Relaxed structures from a DFT study of these cases, among others:
- gaseous AlFCl2
- the reaction AlCl* + F* + SiCl4(g) → AlCl2* + SiFCl3(g) at the added Al atom (originally bonded to 5 F) on α-AlF3(01-12) with one added AlF3 unit
- the reaction Al* + 3 F* + 2 SiCl4(g) → AlFCl2(g) + 2 SiFCl3(g) at the added Al atom (originally bonded to 5 F) on α-AlF3(01-12) with one added AlF3 unit
- the added Al atom (originally bonded to 5 F) carrying 1 Cl (the surface has 1 F fewer) on α-AlF3(01-12) with one added AlF3 unit
- the added Al atom (originally bonded to 5 F) carrying 2 Cl (the surface has 2 F fewer) on α-AlF3(01-12) with one added AlF3 unit
- the reaction Al* + 3 F* → AlF3(g) at the added Al atom (originally bonded to 5 F) on α-AlF3(01-12) with one added AlF3 unit
- the etch reaction AlF3(s) + 2 HCl(g) → AlFCl2(g) + 2 HF(g) of bulk AlF3 (R-3c)
- the reaction AlCl* + F* + HCl(g) → AlCl2* + HF(g) at the added Al atom (originally bonded to 5 F) on α-AlF3(01-12) with one added AlF3 unit

They can include metastable forms and reference structures, such as a clean host or a free molecule. Learned potentials proposed many of the starting structures, and made any amorphous part.

A slab (Al49Cl2F145), relaxed in r2SCAN+rVV10 with the first 56 atoms held:
196
Lattice="13.872 0 0 0.5614 13.8607 0 0 0 32.5" pbc="T T F"
F 6.68 0.451 6
F 13.616 0.451 6.001
F 3.353 3.916 6
F 10.285 3.914 6.001
F 6.958 7.379 6.001
F 13.898 7.383 6
F 3.633 10.847 6
F 10.57 10.849 6.001
F 1.965 0.369 7.363
F 8.901 0.369 7.363
F 3.991 1.794 7.396
F 10.927 1.794 7.397
F 5.574 3.834 7.363
F 12.509 3.834 7.362
F 0.663 5.26 7.395
F 7.6 5.259 7.396
F 2.246 7.3 7.363
F 9.181 7.299 7.362
F 4.272 8.725 7.396
F 11.207 8.725 7.395
F 5.854 10.765 7.363
F 12.791 10.765 7.363
F 0.944 12.19 7.396
F 7.88 12.19 7.396
Al 0.153 0.141 7.579
Al 7.089 0.141 7.579
Al 3.762 3.606 7.579
Al 10.697 3.606 7.58
Al 0.434 7.072 7.579
Al 7.37 7.071 7.579
Al 4.042 10.536 7.579
Al 10.978 10.537 7.579
Al 3.605 0.18 7.966
Al 10.541 0.18 7.967
Al 0.277 3.646 7.966
Al 7.214 3.645 7.967
Al 3.886 7.111 7.966
Al 10.822 7.111 7.965
Al 0.559 10.576 7.966
Al 7.494 10.576 7.966
F 6.93 1.913 8.076
F 13.866 1.913 8.076
F 2.002 3.298 8.083
F 8.938 3.297 8.086
F 3.603 5.378 8.076
F 10.539 5.378 8.075
F 5.611 6.763 8.085
F 12.546 6.763 8.082
F 7.211 8.843 8.075
F 14.147 8.843 8.077
F 2.283 10.227 8.084
F 9.219 10.228 8.083
F 3.883 12.308 8.076
F 10.819 12.308 8.077
F 5.891 13.693 8.084
F 12.827 13.693 8.084
F 4.143 3.335 9.42
F 0.806 6.813 9.422
F 7.744 6.811 9.425
F 4.422 10.267 9.426
F 11.35 10.272 9.429
F 1.074 13.746 9.436
F 8.007 13.739 9.42
F 11.061 3.363 9.456
F 3.334 0.605 9.618
F 10.258 0.622 9.606
F 13.819 4.05 9.607
F 6.906 4.074 9.616
F 3.565 7.53 9.615
F 10.511 7.527 9.619
F 7.186 11.002 9.617
F 14.123 10.961 9.623
F 2.128 4.061 10.835
F 5.473 0.618 10.938
F 0.678 2.005 10.939
F 7.598 2.023 10.885
F 9.062 4.076 10.927
F 4.268 5.473 10.891
F 11.208 5.487 10.931
F 5.726 7.528 10.87
F 12.667 7.548 10.895
F 0.948 8.923 10.932
F 7.881 8.954 10.884
F 2.415 10.969 10.888
F 9.347 11.008 10.899
F 4.597 12.399 10.89
F 11.506 12.41 10.872
F 12.402 0.587 10.984
Al 7.215 0.28 11.144
Al 3.87 3.732 11.137
Al 0.541 7.193 11.145
Al 7.478 7.215 11.142
Al 4.167 10.666 11.146
Al 0.3 0.243 11.179
Al 10.815 3.747 11.208
Al 11.1 10.678 11.151
Al 10.667 0.279 11.328
Al 0.413 3.745 11.32
Al 4.016 7.202 11.349
Al 3.76 0.268 11.363
Al 7.342 3.755 11.353
Al 10.948 7.22 11.361
Al 0.699 10.652 11.369
Al 7.632 10.682 11.355
F 9.479 13.786 11.528
F 3.48 2.035 11.618
F 10.413 2.033 11.611
F 5.584 3.422 11.606
F 12.549 3.405 11.628
F 7.083 5.52 11.612
F 14.009 5.505 11.558
F 2.263 6.866 11.608
F 9.191 6.9 11.617
F 3.775 8.963 11.622
F 10.691 8.988 11.615
F 5.883 10.339 11.62
F 12.811 10.336 11.624
F 7.369 12.444 11.625
F 14.319 12.395 11.597
F 2.595 13.751 11.556
F 0.149 0.575 12.905
F 7.051 0.745 12.917
F 3.539 4.184 12.886
F 14.11 7.549 12.923
F 7.142 7.691 12.877
F 3.854 11.131 12.884
F 10.812 11.165 12.902
F 0.894 3.672 13.034
F 10.543 4.172 12.952
F 4.142 0.015 13.091
F 7.691 3.492 13.071
F 4.402 6.915 13.071
F 11.335 6.987 13.075
F 1.08 10.371 13.094
F 8.026 10.405 13.077
F 11.383 13.816 13.068
F 11.145 2.096 14.266
F 12.686 4.239 14.325
F 5.681 4.124 14.41
F 7.836 5.641 14.422
F 2.359 7.496 14.374
F 9.29 7.621 14.382
F 4.541 9.059 14.394
F 11.468 9.105 14.422
F 6.008 11.029 14.42
F 8.208 12.557 14.372
F 2.161 0.682 14.476
F 4.253 2.149 14.462
Al 3.941 3.87 14.538
Al 7.555 7.374 14.527
Al 4.264 10.8 14.531
F 12.956 11.036 14.457
F 1.337 12.467 14.468
Al 7.336 0.418 14.592
Al 0.619 7.334 14.594
Al 11.214 10.842 14.556
Al 0.434 0.34 14.671
F 13.895 2.099 14.666
Al 10.93 3.875 14.683
F 13.144 13.769 14.725
Al 10.895 0.396 14.847
Al 0.492 3.809 14.819
Al 3.896 0.385 14.947
F 9.089 0.631 14.922
Al 7.453 3.888 14.901
F 0.881 5.588 14.883
Al 4.13 7.318 14.896
Al 11.038 7.36 14.904
Al 0.861 10.778 14.947
Al 7.779 10.814 14.903
F 5.704 0.058 15.096
F 7.13 2.079 15.114
F 2.275 3.529 15.134
F 9.221 3.551 15.056
F 3.801 5.509 15.145
F 10.714 5.593 15.09
F 5.928 7.039 15.113
F 12.842 7.063 15.127
F 2.659 10.434 15.133
F 9.579 10.524 15.112
F 4.136 12.444 15.141
F 0.54 8.975 15.167
F 7.442 9.019 15.153
F 11.099 12.489 15.249
F 11.45 3.433 16.345
F 3.693 0.789 16.545
F 11.326 1.013 16.489
F 13.868 3.548 16.531
F 7.144 4.283 16.487
F 3.788 7.745 16.466
F 10.732 7.796 16.482
F 0.545 11.154 16.534
F 7.497 11.291 16.472
Cl 0.341 0.613 16.971
Al 12.595 2.27 17.119
Cl 12.326 2.513 19.158
